Relaxed structures from a DFT study of these cases:
- As in place of one Ru atom in the top plane of the Al/Ru-terminated RuAl(110) surface
- As in place of one Ru atom 2.1 Å below the Al/Ru-terminated RuAl(110) surface
- As in place of one Ru atom 4.2 Å below the Al/Ru-terminated RuAl(110) surface

They can include metastable forms, forms that only their symmetry keeps from distorting, and reference structures, such as a clean host or a free molecule. Many lattices were held, and may come from another functional. Learned potentials proposed many of the starting structures, and made any amorphous part.

A slab (36 Al, 1 As and 35 Ru atoms), relaxed in rev-vdW-DF2 with the first 24 atoms held:
72
Lattice="8.9748 0 0 -2.9916 8.4615 0 0 0 24.1" pbc="T T F"
Ru 4.487 0 5.5
Al 1.994 0.705 5.5
Ru -0.499 1.41 5.5
Al 5.983 2.115 5.5
Ru 3.49 2.821 5.5
Al 0.997 3.526 5.5
Ru -1.496 4.231 5.5
Al 4.986 4.936 5.5
Ru 2.493 5.641 5.5
Al 0 6.346 5.5
Ru -2.493 7.051 5.5
Al 3.989 7.756 5.5
Al 0 0 7.615
Ru 6.482 0.705 7.615
Al 3.989 1.41 7.615
Ru 1.496 2.115 7.615
Al -0.997 2.821 7.615
Ru 5.485 3.526 7.615
Al 2.992 4.231 7.615
Ru 0.499 4.936 7.615
Al -1.994 5.641 7.615
Ru 4.487 6.346 7.615
Al 1.994 7.051 7.615
Ru -0.499 7.756 7.615
Al 1.994 0.705 9.686
Ru 8.473 1.413 9.726
Al 5.981 2.119 9.716
Ru 3.493 2.825 9.727
Al 0.998 3.529 9.71
Ru -1.496 4.229 9.723
Al 4.986 4.936 9.714
Ru 2.493 5.642 9.723
Al 0 6.342 9.71
Ru 6.48 7.046 9.726
Al 3.991 7.752 9.715
Ru 1.499 8.459 9.726
Ru 6.482 0.704 11.822
Al 4.001 1.423 11.847
Ru 1.499 2.087 11.799
Al 7.974 2.827 11.848
Ru 5.493 3.54 11.836
Ru 0.498 4.935 11.832
Ru 4.479 6.331 11.837
Al 1.998 7.043 11.848
Ru -0.502 7.783 11.799
Al 5.971 8.447 11.846
Al 2.99 4.229 11.852
Al -1.993 5.642 11.85
Al 1.022 3.454 13.838
Al -0.026 6.416 13.84
Ru -0.497 1.412 13.941
Al 5.985 2.122 13.917
Al 3.987 7.746 13.917
Ru 1.493 8.456 13.941
Al 1.994 0.704 13.96
Ru 3.485 2.824 13.954
Ru -1.436 4.255 14.014
Al 4.985 4.935 13.957
Ru 2.431 5.614 14.015
Ru -2.487 7.045 13.954
Ru 6.485 0.705 16.03
Ru 1.492 2.189 16.049
Ru 5.528 3.462 16.047
Ru 4.448 6.408 16.048
Al 0.02 0.023 16.069
Al 3.973 1.387 16.068
Al 7.929 2.708 16.055
Al 3.17 4.218 16.078
As 0.502 4.933 16.09
Al 6.806 5.652 16.076
Al 2.048 7.164 16.055
Ru -0.493 7.684 16.051

A slab (36 Al, 1 As and 35 Ru atoms), relaxed in rev-vdW-DF2 with the first 24 atoms held:
72
Lattice="8.9748 0 0 -2.9916 8.4615 0 0 0 24.1" pbc="T T F"
Ru 4.487 0 5.5
Al 1.994 0.705 5.5
Ru -0.499 1.41 5.5
Al 5.983 2.115 5.5
Ru 3.49 2.821 5.5
Al 0.997 3.526 5.5
Ru -1.496 4.231 5.5
Al 4.986 4.936 5.5
Ru 2.493 5.641 5.5
Al 0 6.346 5.5
Ru -2.493 7.051 5.5
Al 3.989 7.756 5.5
Al 0 0 7.615
Ru 6.482 0.705 7.615
Al 3.989 1.41 7.615
Ru 1.496 2.115 7.615
Al -0.997 2.821 7.615
Ru 5.485 3.526 7.615
Al 2.992 4.231 7.615
Ru 0.499 4.936 7.615
Al -1.994 5.641 7.615
Ru 4.487 6.346 7.615
Al 1.994 7.051 7.615
Ru -0.499 7.756 7.615
Ru 4.481 0.018 9.717
Al 1.984 0.698 9.716
Ru 8.475 1.41 9.719
Al 5.993 2.12 9.717
Ru 3.497 2.798 9.707
Al 1.005 3.524 9.703
Ru -1.485 4.231 9.726
Al 4.988 4.928 9.702
Ru 2.492 5.646 9.741
Al -0.002 6.353 9.709
Ru 6.473 7.049 9.726
Al 3.983 7.761 9.707
Al 0.008 0.019 11.841
Ru 6.471 0.685 11.84
Ru 1.495 2.134 11.831
Al 7.962 2.797 11.844
Ru 5.474 3.54 11.831
Al 3.008 4.193 11.765
Ru 0.497 4.927 11.839
Al -1.988 5.645 11.84
Ru 4.492 6.348 11.834
Al 1.977 7.078 11.804
Ru -0.485 7.753 11.838
Al 3.984 1.423 11.874
Al 1.988 0.705 13.929
Al 5.973 2.141 13.926
Al 0.949 3.39 13.945
Al 5.139 4.875 13.937
Al -0.102 6.411 13.937
Ru 6.416 7.045 13.949
Al 3.989 7.828 13.94
Ru 8.456 1.392 13.97
Ru 3.458 2.921 13.976
Ru -1.417 4.242 13.951
Ru 1.493 8.454 13.97
As 2.537 5.508 14.23
Ru 0.736 5.027 15.929
Ru 4.262 6.228 15.934
Ru 6.497 0.791 16.033
Ru -0.537 7.779 16.049
Al 3.987 1.421 16.073
Ru 1.477 2.018 16.058
Al -0.908 2.919 16.099
Ru 5.534 3.502 16.065
Al -1.991 5.643 16.067
Al 5.894 8.356 16.095
Al 1.938 7.301 16.373
Al 3.054 3.96 16.48

A slab (36 Al, 1 As and 35 Ru atoms), relaxed in rev-vdW-DF2 with the first 24 atoms held:
72
Lattice="8.9748 0 0 -2.9916 8.4615 0 0 0 24.1" pbc="T T F"
Ru 4.487 0 5.5
Al 1.994 0.705 5.5
Ru -0.499 1.41 5.5
Al 5.983 2.115 5.5
Ru 3.49 2.821 5.5
Al 0.997 3.526 5.5
Ru -1.496 4.231 5.5
Al 4.986 4.936 5.5
Ru 2.493 5.641 5.5
Al 0 6.346 5.5
Ru -2.493 7.051 5.5
Al 3.989 7.756 5.5
Al 0 0 7.615
Ru 6.482 0.705 7.615
Al 3.989 1.41 7.615
Ru 1.496 2.115 7.615
Al -0.997 2.821 7.615
Ru 5.485 3.526 7.615
Al 2.992 4.231 7.615
Ru 0.499 4.936 7.615
Al -1.994 5.641 7.615
Ru 4.487 6.346 7.615
Al 1.994 7.051 7.615
Ru -0.499 7.756 7.615
Ru 4.496 0.002 9.743
Al 1.995 0.706 9.717
Ru 8.468 1.408 9.742
Al 5.966 2.156 9.656
Ru 3.503 2.817 9.727
Al 1.006 3.54 9.711
Ru 7.472 4.215 9.73
Al 4.985 4.94 9.729
Ru 2.497 5.657 9.729
Al -0.011 6.332 9.711
Ru 6.47 7.058 9.726
Al 4.006 7.715 9.65
Al 3.852 1.468 11.842
Ru 1.434 2.123 11.833
Al -0.968 2.927 11.85
Al 2.984 4.228 11.849
Al -1.992 5.649 11.849
Al 1.952 6.935 11.849
Ru -0.437 7.751 11.832
Al -2.848 8.406 11.842
Ru 5.484 3.504 11.868
Ru 0.494 4.932 11.853
Ru 4.477 6.391 11.872
As 6.489 0.677 12.045
Ru 4.584 0.04 13.89
Al 1.994 0.706 13.938
Ru 8.377 1.366 13.891
Ru 3.481 2.822 13.958
Al 0.977 3.499 13.96
Ru -1.495 4.243 13.963
Al 4.983 4.938 14.003
Ru 2.486 5.627 13.966
Al 0.015 6.37 13.959
Ru -2.485 7.051 13.961
Al 5.935 2.254 14.128
Al 4.034 7.611 14.146
Ru 1.466 2.092 16.035
Ru -0.473 7.777 16.034
Ru 6.478 0.706 16.07
Al 3.985 1.424 16.075
Al 7.975 2.818 16.073
Al 2.959 4.198 16.09
Ru 0.496 4.935 16.052
Al -1.967 5.669 16.089
Al 1.993 7.053 16.077
Al 5.98 8.444 16.08
Ru 5.476 3.578 16.157
Ru 4.491 6.286 16.166
